Relaxed structures from a DFT study of CHOH adsorbed on Mo(110) precovered with 2.3 (Cp) per nm²

They can include metastable forms and reference structures, such as a clean host or a free molecule. Learned potentials proposed many of the starting structures, and made any amorphous part.

A slab (C21H22Mo100O), relaxed in rev-vdW-DF2 with the first 50 atoms held:
144
Lattice="13.6343 0 0 -4.5448 12.8545 0 0 0 22.5" pbc="T T F"
Mo 0 0 6
Mo 2.727 0 6
Mo 5.454 0 6
Mo 8.181 0 6
Mo 10.907 0 6
Mo -0.909 2.571 6
Mo 1.818 2.571 6
Mo 4.545 2.571 6
Mo 7.272 2.571 6
Mo 9.998 2.571 6
Mo -1.818 5.142 6
Mo 0.909 5.142 6
Mo 3.636 5.142 6
Mo 6.363 5.142 6
Mo 9.089 5.142 6
Mo -2.727 7.713 6
Mo 0 7.713 6
Mo 2.727 7.713 6
Mo 5.454 7.713 6
Mo 8.181 7.713 6
Mo -3.636 10.284 6
Mo -0.909 10.284 6
Mo 1.818 10.284 6
Mo 4.545 10.284 6
Mo 7.272 10.284 6
Mo 0.909 1.286 8.226
Mo 3.636 1.286 8.226
Mo 6.363 1.286 8.226
Mo 9.089 1.286 8.226
Mo 11.816 1.286 8.226
Mo 0 3.856 8.226
Mo 2.727 3.856 8.226
Mo 5.454 3.856 8.226
Mo 8.181 3.856 8.226
Mo 10.907 3.856 8.226
Mo -0.909 6.427 8.226
Mo 1.818 6.427 8.226
Mo 4.545 6.427 8.226
Mo 7.272 6.427 8.226
Mo 9.999 6.427 8.226
Mo -1.818 8.998 8.226
Mo 0.909 8.998 8.226
Mo 3.636 8.998 8.226
Mo 6.363 8.998 8.226
Mo 9.089 8.998 8.226
Mo -2.727 11.569 8.226
Mo 0 11.569 8.226
Mo 2.727 11.569 8.226
Mo 5.454 11.569 8.226
Mo 8.181 11.569 8.226
Mo 8.185 0.024 10.444
Mo 1.81 2.563 10.404
Mo 10.027 2.571 10.429
Mo 3.629 5.12 10.44
Mo 11.807 5.163 10.425
Mo 5.464 7.707 10.43
Mo -3.628 10.292 10.411
Mo 1.803 10.282 10.436
Mo 6.361 12.849 10.447
Mo 9.083 12.834 10.434
Mo 2.72 0.02 10.468
Mo -0.911 2.572 10.479
Mo 4.555 2.553 10.47
Mo 7.273 2.589 10.472
Mo 6.345 5.144 10.454
Mo 9.095 5.117 10.463
Mo 0.898 5.155 10.456
Mo -2.717 7.723 10.454
Mo 0.017 7.719 10.453
Mo 2.744 7.704 10.471
Mo 8.188 7.712 10.475
Mo -0.926 10.296 10.469
Mo 4.525 10.285 10.475
Mo 7.258 10.27 10.451
Mo 0.929 12.846 10.459
Mo 3.68 1.259 12.548
Mo 0.01 3.849 12.529
Mo 3.611 8.995 12.539
Mo 9.086 1.269 12.598
Mo 2.748 3.89 12.586
Mo 8.15 3.891 12.55
Mo 7.301 6.436 12.58
Mo -1.857 9.026 12.576
Mo 0.906 8.994 12.561
Mo 6.318 9.022 12.624
Mo -0.032 11.567 12.556
Mo 8.192 11.586 12.596
Mo 0.928 1.306 12.68
Mo 6.406 1.297 12.716
Mo 11.851 1.259 12.65
Mo 5.43 3.857 12.707
Mo 10.926 3.865 12.719
Mo -0.888 6.444 12.695
Mo 1.836 6.393 12.687
Mo 4.558 6.445 12.679
Mo 10.064 6.417 12.675
Mo 9.112 8.963 12.652
Mo -2.776 11.54 12.703
Mo 2.69 11.547 12.706
Mo 5.406 11.612 12.656
C 7.772 8.117 14.086
C 9.216 0.144 14.64
C 7.991 1.023 14.643
C 3.803 4.139 14.646
C -1.093 4.476 14.643
C 2.581 5.021 14.643
H 7.817 7.121 14.626
C 9.378 11.774 14.649
C 13.077 1.151 14.729
C 4.968 5.05 14.747
C 3.076 6.414 14.749
C 4.181 11.601 14.747
C 8.114 12.584 14.659
C -3.138 12.741 14.749
C 6.827 0.108 14.755
C 10.382 5.318 14.779
C -0.949 5.935 14.825
C 11.319 6.462 14.762
C 0.877 1.221 14.917
H -0.269 3.807 14.94
C 11.147 4.077 14.878
C 4.511 6.409 14.921
O 6.782 8.909 14.886
C 2.749 11.609 14.944
H 7.197 9.787 15.01
H 5.865 0.425 15.172
H 12.428 1.915 15.162
H 5.934 4.729 15.151
H 9.384 5.396 15.215
H 2.471 7.229 15.157
H -2.583 7.422 15.207
H 4.784 10.783 15.157
H 9.423 10.849 15.232
H -2.162 12.469 15.162
H 10.06 0.459 15.261
H 8.016 1.933 15.252
H 3.783 3.228 15.254
H 1.727 4.715 15.254
H 7.295 12.253 15.307
H 1.403 2.029 15.425
H 5.091 7.211 15.375
H 2.183 10.818 15.431
H 10.832 3.241 15.506
H -0.193 6.372 15.481

A slab (C21H22Mo100O), relaxed in rev-vdW-DF2 with the first 50 atoms held:
144
Lattice="13.6343 0 0 -4.5448 12.8545 0 0 0 22.5" pbc="T T F"
Mo 0 0 6
Mo 2.727 0 6
Mo 5.454 0 6
Mo 8.181 0 6
Mo 10.907 0 6
Mo -0.909 2.571 6
Mo 1.818 2.571 6
Mo 4.545 2.571 6
Mo 7.272 2.571 6
Mo 9.998 2.571 6
Mo -1.818 5.142 6
Mo 0.909 5.142 6
Mo 3.636 5.142 6
Mo 6.363 5.142 6
Mo 9.089 5.142 6
Mo -2.727 7.713 6
Mo 0 7.713 6
Mo 2.727 7.713 6
Mo 5.454 7.713 6
Mo 8.181 7.713 6
Mo -3.636 10.284 6
Mo -0.909 10.284 6
Mo 1.818 10.284 6
Mo 4.545 10.284 6
Mo 7.272 10.284 6
Mo 0.909 1.286 8.226
Mo 3.636 1.286 8.226
Mo 6.363 1.286 8.226
Mo 9.089 1.286 8.226
Mo 11.816 1.286 8.226
Mo 0 3.856 8.226
Mo 2.727 3.856 8.226
Mo 5.454 3.856 8.226
Mo 8.181 3.856 8.226
Mo 10.907 3.856 8.226
Mo -0.909 6.427 8.226
Mo 1.818 6.427 8.226
Mo 4.545 6.427 8.226
Mo 7.272 6.427 8.226
Mo 9.999 6.427 8.226
Mo -1.818 8.998 8.226
Mo 0.909 8.998 8.226
Mo 3.636 8.998 8.226
Mo 6.363 8.998 8.226
Mo 9.089 8.998 8.226
Mo -2.727 11.569 8.226
Mo 0 11.569 8.226
Mo 2.727 11.569 8.226
Mo 5.454 11.569 8.226
Mo 8.181 11.569 8.226
Mo 10.928 0.011 10.447
Mo 4.537 2.556 10.447
Mo 9.987 2.569 10.437
Mo 6.366 5.15 10.425
Mo -1.804 5.152 10.45
Mo -0.002 7.723 10.443
Mo 8.18 7.688 10.44
Mo 1.83 10.257 10.424
Mo 4.518 10.313 10.419
Mo 9.977 10.266 10.438
Mo -1.832 12.851 10.402
Mo 8.183 0.007 10.497
Mo 1.794 2.583 10.459
Mo 7.265 2.58 10.478
Mo 12.702 2.59 10.457
Mo 0.92 5.15 10.471
Mo 3.644 5.134 10.476
Mo 9.105 5.127 10.475
Mo 2.73 7.696 10.453
Mo 5.435 7.744 10.482
Mo 10.906 7.712 10.46
Mo -0.925 10.304 10.456
Mo 7.248 10.271 10.471
Mo -4.532 12.846 10.454
Mo 0.922 12.843 10.463
Mo 0.869 1.331 12.533
Mo 11.854 1.278 12.53
Mo 8.169 3.853 12.548
Mo 0.829 9.054 12.527
Mo 0.022 11.574 12.543
Mo 3.64 1.307 12.582
Mo 9.067 1.26 12.602
Mo -0.934 6.422 12.623
Mo 4.628 6.389 12.572
Mo 7.29 6.435 12.57
Mo 1.874 6.487 12.632
Mo 6.342 8.994 12.586
Mo 9.108 9.013 12.621
Mo 6.279 1.31 12.722
Mo 2.712 3.798 12.697
Mo 10.878 3.812 12.694
Mo 0 3.921 12.71
Mo 5.478 3.872 12.722
Mo 10.024 6.399 12.675
Mo -1.848 9.041 12.672
Mo 8.214 11.544 12.688
Mo -2.713 11.618 12.676
Mo 5.521 11.595 12.67
Mo 3.587 9.066 12.759
Mo 2.634 11.551 12.755
C 3.366 7.409 14.056
C 3.458 2.371 14.638
C -0.778 5.238 14.65
H 4.303 6.965 14.559
C 4.972 10.226 14.641
C 8.946 10.211 14.648
C 4.537 12.533 14.636
C 4.697 1.511 14.654
C -1.997 6.126 14.658
C 10.162 9.323 14.657
C -2.3 10.233 14.73
C 3.466 10.408 14.699
C 9.447 11.605 14.74
C 5.846 2.44 14.786
C -1.279 3.848 14.759
C 3.922 3.775 14.763
C 10.466 5.22 14.75
C 5.592 11.541 14.836
C 3.209 11.877 14.808
C 10.923 3.863 14.938
O 2.266 6.973 14.915
C -2.75 11.592 14.915
H 9.232 0.719 14.986
C 5.353 3.789 14.962
H 1.645 7.731 14.997
H 5.439 9.347 15.111
H -1.328 9.915 15.122
H 4.684 0.589 15.245
H 2.592 2.045 15.225
H 6.801 2.139 15.228
H -0.674 3.033 15.167
H 3.292 4.57 15.176
H 0.091 5.54 15.24
H 9.499 5.539 15.154
H 8.852 12.425 15.153
H -1.967 7.018 15.292
H 10.134 8.44 15.302
H 8.087 9.906 15.255
H 10.349 3.075 15.421
H 2.874 9.777 15.369
H 6.503 11.708 15.413
H -2.179 12.377 15.409
H 5.902 4.591 15.452
H 2.506 12.245 15.564

A slab (C21H22Mo100O), relaxed in rev-vdW-DF2 with the first 50 atoms held:
144
Lattice="13.6343 0 0 -4.5448 12.8545 0 0 0 22.5" pbc="T T F"
Mo 0 0 6
Mo 2.727 0 6
Mo 5.454 0 6
Mo 8.181 0 6
Mo 10.907 0 6
Mo -0.909 2.571 6
Mo 1.818 2.571 6
Mo 4.545 2.571 6
Mo 7.272 2.571 6
Mo 9.998 2.571 6
Mo -1.818 5.142 6
Mo 0.909 5.142 6
Mo 3.636 5.142 6
Mo 6.363 5.142 6
Mo 9.089 5.142 6
Mo -2.727 7.713 6
Mo 0 7.713 6
Mo 2.727 7.713 6
Mo 5.454 7.713 6
Mo 8.181 7.713 6
Mo -3.636 10.284 6
Mo -0.909 10.284 6
Mo 1.818 10.284 6
Mo 4.545 10.284 6
Mo 7.272 10.284 6
Mo 0.909 1.286 8.226
Mo 3.636 1.286 8.226
Mo 6.363 1.286 8.226
Mo 9.089 1.286 8.226
Mo 11.816 1.286 8.226
Mo 0 3.856 8.226
Mo 2.727 3.856 8.226
Mo 5.454 3.856 8.226
Mo 8.181 3.856 8.226
Mo 10.907 3.856 8.226
Mo -0.909 6.427 8.226
Mo 1.818 6.427 8.226
Mo 4.545 6.427 8.226
Mo 7.272 6.427 8.226
Mo 9.999 6.427 8.226
Mo -1.818 8.998 8.226
Mo 0.909 8.998 8.226
Mo 3.636 8.998 8.226
Mo 6.363 8.998 8.226
Mo 9.089 8.998 8.226
Mo -2.727 11.569 8.226
Mo 0 11.569 8.226
Mo 2.727 11.569 8.226
Mo 5.454 11.569 8.226
Mo 8.181 11.569 8.226
Mo 0.015 0.014 10.433
Mo 2.731 -0.001 10.449
Mo 1.846 2.57 10.43
Mo 7.276 2.579 10.433
Mo 3.626 5.141 10.418
Mo -2.718 7.698 10.43
Mo -0.01 7.72 10.43
Mo 5.455 7.735 10.439
Mo 8.193 7.722 10.447
Mo -0.92 10.277 10.448
Mo 7.275 10.298 10.405
Mo 8.161 0.02 10.452
Mo -0.893 2.573 10.455
Mo 4.567 2.564 10.47
Mo 10.001 2.571 10.48
Mo 0.887 5.144 10.464
Mo 6.348 5.144 10.482
Mo 9.077 5.146 10.48
Mo 11.796 5.147 10.453
Mo 2.723 7.715 10.485
Mo 1.82 10.276 10.462
Mo 4.524 10.308 10.46
Mo 9.993 10.281 10.475
Mo 0.904 12.831 10.45
Mo 6.377 12.846 10.464
Mo 9.13 1.271 12.546
Mo 2.712 3.837 12.547
Mo 5.433 3.879 12.543
Mo 9.091 8.944 12.539
Mo 5.398 11.599 12.544
Mo 0.904 1.253 12.622
Mo -0.011 3.842 12.573
Mo 8.146 3.877 12.644
Mo 1.827 6.354 12.569
Mo 9.921 6.419 12.624
Mo 6.319 8.993 12.572
Mo 0.019 11.615 12.601
Mo 3.672 1.267 12.665
Mo 6.4 1.342 12.687
Mo 11.865 1.272 12.717
Mo 10.994 3.796 12.665
Mo -0.903 6.448 12.673
Mo 4.49 6.402 12.721
Mo 7.198 6.521 12.687
Mo -1.85 8.976 12.651
Mo 0.876 8.965 12.668
Mo 3.659 9.024 12.699
Mo 8.142 11.524 12.678
Mo -2.774 11.584 12.653
Mo 2.69 11.585 12.71
C 9.743 4.735 14.064
C 0.987 0.124 14.641
H 9.867 5.755 14.585
C 0.657 7.038 14.619
C 6.529 7.906 14.633
C 5.3 8.777 14.629
C 1.179 11.896 14.638
C -0.082 12.723 14.638
C 6.849 0 14.749
C -0.258 0.975 14.651
C 4.901 1.284 14.73
C 4.14 7.854 14.748
C -4.023 11.568 14.715
C 12.232 0.038 14.753
C 6.056 6.507 14.76
C -1.531 7.775 14.804
C 0.732 8.505 14.799
C -0.665 8.955 14.769
C 6.331 1.336 14.927
O 8.71 4.073 14.878
H 1.508 6.384 14.898
C 4.62 6.503 14.95
C -0.71 6.579 14.86
C 8.177 11.541 14.911
H 9.076 3.178 15.049
H 4.26 2.079 15.126
H -3.402 10.762 15.121
H 11.269 0.334 15.178
H 6.677 5.709 15.183
H -2.547 7.805 15.198
H 3.197 8.172 15.197
H 7.398 8.23 15.214
H 5.312 9.69 15.234
H -0.966 9.9 15.225
H 3.279 12.572 15.159
H 1.813 0.443 15.283
H -0.256 1.884 15.259
H 1.194 10.998 15.261
H -0.903 12.385 15.279
H 6.853 2.155 15.417
H -0.992 5.658 15.37
H 7.634 10.741 15.412
H 4.07 5.721 15.469
H 1.45 8.97 15.482

A slab (C21H22Mo100O), relaxed in rev-vdW-DF2 with the first 50 atoms held:
144
Lattice="13.6343 0 0 -4.5448 12.8545 0 0 0 22.5" pbc="T T F"
Mo 0 0 6
Mo 2.727 0 6
Mo 5.454 0 6
Mo 8.181 0 6
Mo 10.907 0 6
Mo -0.909 2.571 6
Mo 1.818 2.571 6
Mo 4.545 2.571 6
Mo 7.272 2.571 6
Mo 9.998 2.571 6
Mo -1.818 5.142 6
Mo 0.909 5.142 6
Mo 3.636 5.142 6
Mo 6.363 5.142 6
Mo 9.089 5.142 6
Mo -2.727 7.713 6
Mo 0 7.713 6
Mo 2.727 7.713 6
Mo 5.454 7.713 6
Mo 8.181 7.713 6
Mo -3.636 10.284 6
Mo -0.909 10.284 6
Mo 1.818 10.284 6
Mo 4.545 10.284 6
Mo 7.272 10.284 6
Mo 0.909 1.286 8.226
Mo 3.636 1.286 8.226
Mo 6.363 1.286 8.226
Mo 9.089 1.286 8.226
Mo 11.816 1.286 8.226
Mo 0 3.856 8.226
Mo 2.727 3.856 8.226
Mo 5.454 3.856 8.226
Mo 8.181 3.856 8.226
Mo 10.907 3.856 8.226
Mo -0.909 6.427 8.226
Mo 1.818 6.427 8.226
Mo 4.545 6.427 8.226
Mo 7.272 6.427 8.226
Mo 9.999 6.427 8.226
Mo -1.818 8.998 8.226
Mo 0.909 8.998 8.226
Mo 3.636 8.998 8.226
Mo 6.363 8.998 8.226
Mo 9.089 8.998 8.226
Mo -2.727 11.569 8.226
Mo 0 11.569 8.226
Mo 2.727 11.569 8.226
Mo 5.454 11.569 8.226
Mo 8.181 11.569 8.226
Mo 8.175 0.007 10.42
Mo -0.917 2.598 10.426
Mo 4.532 2.552 10.443
Mo 10.026 2.575 10.436
Mo 6.359 5.122 10.417
Mo 9.09 5.14 10.45
Mo 0.005 7.693 10.445
Mo 2.71 7.736 10.443
Mo 8.163 7.697 10.445
Mo -3.635 10.295 10.429
Mo 1.835 10.291 10.445
Mo -1.806 12.827 10.438
Mo 0.904 12.849 10.447
Mo 10.891 0.003 10.469
Mo 13.618 0.021 10.475
Mo 1.816 2.566 10.467
Mo 7.282 2.575 10.474
Mo 0.929 5.127 10.469
Mo 3.649 5.149 10.476
Mo 11.808 5.158 10.461
Mo 5.432 7.716 10.469
Mo 10.891 7.728 10.471
Mo -0.893 10.266 10.478
Mo 4.572 10.284 10.467
Mo 7.29 10.273 10.471
Mo 0.923 1.285 12.549
Mo 4.513 6.471 12.528
Mo -0.009 3.847 12.623
Mo 8.243 3.843 12.558
Mo -1 6.448 12.55
Mo 1.773 6.392 12.608
Mo 7.307 6.456 12.587
Mo -1.828 9.001 12.55
Mo 2.7 11.548 12.582
Mo -2.702 11.566 12.565
Mo 5.53 11.573 12.591
Mo 8.222 11.585 12.557
Mo 9.061 1.238 12.655
Mo 3.661 1.293 12.658
Mo 6.315 1.297 12.652
Mo 10.874 3.817 12.652
Mo 5.51 3.9 12.675
Mo 9.952 6.43 12.706
Mo 0.89 8.955 12.711
Mo 3.635 9.039 12.699
Mo 6.366 8.956 12.713
Mo 9.108 9.038 12.713
Mo 0.037 11.536 12.677
Mo 11.88 1.329 12.75
Mo 2.802 3.781 12.798
C 1.41 4.777 14.042
H 1.593 5.819 14.536
C 10.304 0.457 14.644
C 4.79 1.613 14.643
C 9.599 2.704 14.59
C 8.392 6.673 14.643
C 7.149 7.536 14.634
C 2.884 10.437 14.639
C 1.661 11.311 14.646
C 3.599 2.547 14.686
C 5.992 2.488 14.692
C 11.118 2.669 14.656
C 9.134 1.316 14.792
C 4.158 3.928 14.776
C 9.538 7.607 14.765
C 7.618 8.939 14.761
C 2.395 9.043 14.754
C 0.496 10.401 14.759
C 11.531 1.256 14.855
C 5.596 3.859 14.901
O 0.443 4.163 14.944
C 0.962 9.046 14.946
C 9.051 8.955 14.953
H 5.727 12.263 14.988
H 6.944 2.144 15.092
H 0.777 3.261 15.131
H 9.056 3.506 15.111
H 11.669 3.443 15.203
H 6.293 7.208 15.234
H 10.503 7.302 15.182
H 3.011 8.234 15.159
H 6.995 9.733 15.185
H -0.467 10.719 15.171
H 3.744 10.752 15.239
H 4.755 0.743 15.308
H 3.62 4.747 15.254
H 8.38 5.772 15.266
H 1.692 12.217 15.259
H 8.307 1.029 15.444
H 2.792 2.258 15.369
H 6.204 4.612 15.399
H 0.398 8.255 15.439
H 9.602 9.752 15.448
H 12.293 0.958 15.578
